Relaxed point defects in InScCu2O4 (P2/m)

Each is one defect in a periodic cell, named by the atoms that it adds and removes. Nearby atoms may have rearranged, and its site needn't be the most stable one. Unless it was free, the lattice is the bulk crystal's, which may come from another functional.

In in place of one O atom (Cu16In9O31Sc8, charge -3), loosely relaxed in r2SCAN:
64
Lattice="-3.7946 6.5223 -5.7401 -3.7946 -6.5223 -5.7401 -11.3316 0 -0.0336" pbc="T T T"
In -13.266 0.109 -11.165
O -17.071 -0.1 -10.554
O -10.979 -0.017 -10.452
In -13.806 2.045 -9.11
Cu -16.93 -3.151 -8.73
Cu -6.084 -0.53 -8.715
Cu -11.791 0.539 -8.741
Cu -8.551 1.684 -8.681
Cu -16.392 3.047 -8.734
Cu -11.29 3.123 -8.692
Cu -8.408 -1.657 -8.637
Cu -14.431 -1.484 -8.601
Cu -15.685 0.84 -8.124
O -11.452 -3.307 -6.884
O -5.617 -3.217 -6.871
O -11.328 0.002 -6.932
O -5.735 -0.029 -6.856
O -8.489 1.679 -6.863
O -5.718 3.287 -6.853
O -14.17 4.852 -6.894
O -14.082 -4.882 -6.84
O -8.347 -4.91 -6.833
O -8.469 -1.661 -6.813
O -14.223 -1.528 -6.775
O -11.295 3.304 -6.84
O -8.541 4.999 -6.687
O -14.254 1.543 -6.576
Sc -12.272 1.624 -6
Sc -12.255 -1.617 -5.93
Sc -6.619 1.66 -5.889
Sc -12.269 4.905 -5.889
Sc -6.569 -4.901 -5.812
In -15.086 -3.24 -5.804
Sc -6.599 -1.635 -5.767
In -9.453 0.038 -5.832
Sc -6.615 4.923 -5.804
Sc -12.272 -4.886 -5.651
In -9.468 -3.291 -5.746
In -9.461 3.303 -5.709
In -3.799 3.254 -5.737
In -3.737 -0.014 -5.404
O -4.686 -4.883 -4.758
O -13.202 -3.171 -4.82
O -7.255 -3.241 -4.789
O -10.51 -1.453 -4.819
O -13.038 -0.007 -4.759
O -7.521 0.034 -4.772
O -10.445 1.641 -4.76
O -7.502 3.243 -4.772
O -13.162 3.275 -4.812
O -4.908 1.64 -4.671
O -10.57 4.793 -4.683
O -4.741 4.871 -4.716
O -4.792 -1.641 -4.608
Cu -10.525 -1.623 -2.987
Cu -12.963 -0.031 -2.958
Cu -7.571 3.094 -2.952
Cu -7.557 0.094 -2.919
Cu -10.354 1.593 -2.932
Cu -4.81 1.617 -2.864
Cu -4.892 -1.593 -2.771
O -1.843 -0.018 -1.128
O -7.642 0.062 -1.086
In -11.309 -0.013 -0.127

In in place of one O atom (Cu16In9O31Sc8, charge +2, atomic moments summing to 0.7 μB), loosely relaxed in r2SCAN:
64
Lattice="-3.7946 6.5223 -5.7401 -3.7946 -6.5223 -5.7401 -11.3316 0 -0.0336" pbc="T T T"
O -17.005 -0.029 -10.543
O -11.285 0.023 -10.476
In -13.475 1.833 -8.937
Cu -16.977 -3.15 -8.666
Cu -14.239 -1.625 -8.652
Cu -8.437 -1.572 -8.661
Cu -5.825 -0.265 -8.699
Cu -11.353 0.059 -8.658
Cu -8.539 1.623 -8.648
Cu -15.828 1.515 -8.011
O -14.157 -4.89 -6.852
O -8.413 -4.899 -6.867
O -5.697 0.015 -6.86
O -14.145 4.86 -6.871
O -11.387 -3.325 -6.827
O -5.7 -3.234 -6.814
O -14.15 -1.63 -6.826
O -8.448 -1.603 -6.847
O -11.381 0.006 -6.834
O -14.196 1.607 -6.8
O -8.48 1.639 -6.828
O -11.364 3.251 -6.829
O -5.709 3.259 -6.832
O -8.487 4.918 -6.796
Sc -12.379 -4.908 -5.88
In -9.42 -3.257 -5.928
Sc -6.577 -4.886 -5.803
In -15.131 -3.259 -5.784
Sc -12.27 -1.643 -5.831
Sc -6.612 -1.622 -5.78
In -9.444 0.002 -5.782
Sc -6.653 1.639 -5.755
In -9.447 3.276 -5.768
Sc -12.275 4.885 -5.833
Sc -6.634 4.901 -5.768
Sc -12.262 1.626 -5.721
In -3.774 3.285 -5.679
In -3.763 -0.044 -5.641
O -13.177 -3.26 -4.773
O -7.489 -3.25 -4.756
O -10.411 -1.677 -4.787
O -7.512 0.003 -4.751
O -4.749 -4.905 -4.733
O -4.784 -1.645 -4.692
O -13.136 -0.032 -4.746
O -10.416 1.629 -4.739
O -4.788 1.62 -4.74
O -13.156 3.273 -4.75
O -7.514 3.264 -4.739
O -10.451 4.91 -4.737
O -4.774 4.903 -4.728
Cu -10.384 -1.717 -2.96
Cu -7.483 -3.224 -2.92
Cu -1.941 -3.108 -2.924
Cu -4.737 -1.631 -2.872
Cu -13.201 -0.09 -2.93
Cu -7.546 0.064 -2.925
Cu -10.349 1.643 -2.926
Cu -4.737 1.594 -2.929
Cu -7.567 3.168 -2.919
O -7.601 0.038 -1.092
O -1.931 -0.019 -1.082
In -11.347 -0.021 -0.102
In -5.669 0.032 -0.052

In in place of one O atom (Cu16In9O31Sc8, charge -2, atomic moments summing to 0.7 μB), loosely relaxed in r2SCAN:
64
Lattice="-3.7946 6.5223 -5.7401 -3.7946 -6.5223 -5.7401 -11.3316 0 -0.0336" pbc="T T T"
In -13.303 0.127 -11.3
O -17.082 -0.143 -10.531
O -11.106 0.042 -10.486
In -13.724 1.937 -8.985
Cu -16.905 -3.139 -8.675
Cu -14.384 -1.552 -8.673
Cu -6.168 -0.642 -8.703
Cu -11.301 0.246 -8.673
Cu -8.605 1.635 -8.669
Cu -11.231 3.103 -8.663
Cu -8.493 -1.651 -8.605
Cu -15.93 0.995 -8.491
O -8.329 -4.83 -6.896
O -14.17 -1.592 -6.854
O -5.743 0.011 -6.907
O -14.198 4.844 -6.889
O -14.069 -4.876 -6.78
O -11.401 -3.328 -6.828
O -5.602 -3.201 -6.835
O -8.475 -1.661 -6.777
O -11.36 0.079 -6.848
O -8.491 1.662 -6.848
O -11.35 3.209 -6.818
O -5.729 3.304 -6.807
O -8.519 4.993 -6.75
O -14.08 1.647 -6.649
Sc -6.567 -4.866 -5.859
Sc -12.248 -1.628 -5.933
Sc -12.284 4.883 -5.921
In -15.076 -3.235 -5.761
Sc -6.583 -1.62 -5.753
In -15.079 0.016 -5.755
In -9.438 0.028 -5.791
Sc -6.63 1.66 -5.844
In -9.454 3.302 -5.766
Sc -6.639 4.927 -5.774
In -9.432 -3.311 -5.667
Sc -12.253 1.633 -5.684
In -3.789 3.259 -5.731
Sc -12.261 -4.925 -5.623
O -13.175 -3.163 -4.793
O -7.24 -3.234 -4.759
O -10.508 -1.486 -4.809
O -13.129 -0.059 -4.755
O -7.497 0.041 -4.766
O -4.84 1.615 -4.75
O -10.551 4.797 -4.755
O -4.712 -4.891 -4.75
O -4.739 -1.572 -4.684
O -10.366 1.646 -4.686
O -13.17 3.307 -4.742
O -7.517 3.258 -4.746
O -4.774 4.874 -4.691
Cu -10.531 -1.646 -2.979
Cu -13.047 -3.21 -2.946
Cu -13.11 -0.136 -2.948
Cu -7.6 0.123 -2.93
Cu -10.254 1.634 -2.867
Cu -4.755 1.632 -2.934
Cu -7.56 3.124 -2.913
Cu -4.76 -1.527 -2.844
O -7.709 0.038 -1.115
O -1.868 -0.026 -1.106
In -11.322 -0.016 -0.114

In in place of one Cu atom (Cu15In9O32Sc8, charge +2), loosely relaxed in r2SCAN:
64
Lattice="-3.7946 6.5223 -5.7401 -3.7946 -6.5223 -5.7401 -11.3316 0 -0.0336" pbc="T T T"
O -16.99 0.033 -10.495
O -11.329 -0.017 -10.453
Cu -14.273 1.584 -8.658
Cu -11.35 -3.19 -8.631
Cu -8.588 -1.672 -8.64
Cu -14.144 -1.641 -8.622
Cu -11.362 -0.064 -8.633
In -16.961 0.858 -8.644
Cu -8.407 1.613 -8.6
O -14.176 -4.904 -6.852
O -8.495 -4.903 -6.761
O -5.729 -3.301 -6.79
O -11.37 -3.232 -6.814
O -8.485 -1.652 -6.82
O -14.139 -1.64 -6.799
O -11.392 -0.019 -6.811
O -5.713 0.031 -6.766
O -14.181 1.596 -6.847
O -8.408 1.61 -6.788
O -11.397 3.249 -6.811
O -5.732 3.219 -6.794
O -14.133 4.879 -6.801
O -8.486 4.876 -6.815
Sc -12.276 -4.889 -6.002
In -15.133 -3.277 -5.793
Sc -6.642 -1.677 -5.782
Sc -12.279 -1.628 -5.763
In -9.456 -0.024 -5.782
Sc -12.283 1.614 -5.779
In -15.121 3.245 -5.768
In -9.462 3.25 -5.783
Sc -12.279 4.845 -5.752
Sc -6.641 4.895 -5.755
Sc -6.633 -4.909 -5.736
In -9.461 -3.272 -5.729
In -3.769 -0.024 -5.673
In -9.465 6.498 -5.75
Sc -6.646 1.633 -5.531
O -10.426 1.615 -4.756
O -10.514 -4.92 -4.728
O -4.738 -4.917 -4.67
O -13.194 -3.303 -4.73
O -7.523 -3.27 -4.713
O -10.435 -1.644 -4.703
O -4.793 -1.65 -4.716
O -7.53 -0.054 -4.719
O -13.172 -0.01 -4.721
O -4.746 1.624 -4.666
O -13.193 3.224 -4.736
O -7.549 3.29 -4.706
O -10.442 4.877 -4.702
O -4.784 4.872 -4.72
Cu -7.569 -3.23 -2.893
Cu -1.921 -3.124 -2.876
Cu -10.378 -1.628 -2.884
Cu -4.749 -1.636 -2.894
Cu -7.563 -0.084 -2.901
Cu -13.213 -0.03 -2.899
Cu -10.429 1.625 -2.933
Cu -13.231 3.141 -2.91
Cu -4.703 1.641 -2.843
O -7.595 -0.051 -1.079
O -1.946 -0.01 -1.046
In -11.355 -0.021 -0.077

In in place of one Cu atom (Cu15In9O32Sc8, charge +1, atomic moments summing to 0.9 μB), loosely relaxed in r2SCAN:
64
Lattice="-3.7946 6.5223 -5.7401 -3.7946 -6.5223 -5.7401 -11.3316 0 -0.0336" pbc="T T T"
O -16.994 -0.011 -10.546
O -11.324 -0.013 -10.451
Cu -14.26 1.596 -8.652
Cu -11.355 -3.196 -8.63
Cu -8.567 -1.652 -8.625
Cu -14.152 -1.634 -8.636
Cu -11.366 -0.059 -8.632
In -16.944 0.835 -8.644
Cu -8.407 1.615 -8.608
O -14.174 -4.895 -6.855
O -8.481 -4.905 -6.772
O -5.731 -3.288 -6.787
O -11.371 -3.247 -6.816
O -8.475 -1.65 -6.807
O -14.152 -1.628 -6.815
O -11.399 -0.013 -6.812
O -14.165 1.601 -6.825
O -8.426 1.615 -6.784
O -11.4 3.243 -6.81
O -5.737 3.254 -6.763
O -14.152 4.855 -6.835
O -8.479 4.875 -6.791
O -5.721 -0.013 -6.712
Sc -12.284 -4.905 -5.96
In -15.126 -3.274 -5.791
Sc -6.627 -1.657 -5.753
Sc -12.293 -1.638 -5.774
In -9.465 -0.017 -5.791
Sc -12.295 1.615 -5.771
In -9.467 3.246 -5.777
Sc -12.295 4.867 -5.77
Sc -6.624 -4.907 -5.739
In -9.456 -3.276 -5.74
In -3.788 -0.024 -5.681
In -3.797 3.247 -5.736
Sc -6.63 4.882 -5.741
In -9.458 6.502 -5.745
Sc -6.641 1.618 -5.572
O -13.191 -3.269 -4.761
O -10.487 -4.912 -4.74
O -4.747 -4.917 -4.689
O -7.524 -3.277 -4.708
O -4.772 -1.671 -4.683
O -10.442 -1.642 -4.73
O -13.183 -0.017 -4.722
O -7.56 -0.041 -4.71
O -10.438 1.614 -4.749
O -4.751 1.632 -4.667
O -13.193 3.238 -4.736
O -7.552 3.273 -4.702
O -10.448 4.876 -4.715
O -4.772 4.886 -4.705
Cu -7.57 -3.256 -2.889
Cu -1.916 -3.092 -2.876
Cu -4.702 -1.659 -2.867
Cu -10.419 -1.642 -2.913
Cu -7.57 -0.077 -2.898
Cu -13.224 -0.048 -2.899
Cu -10.432 1.633 -2.93
Cu -4.699 1.646 -2.85
Cu -1.903 3.158 -2.875
O -7.572 -0.041 -1.084
O -1.939 -0.016 -1.043
In -11.335 -0.025 -0.077
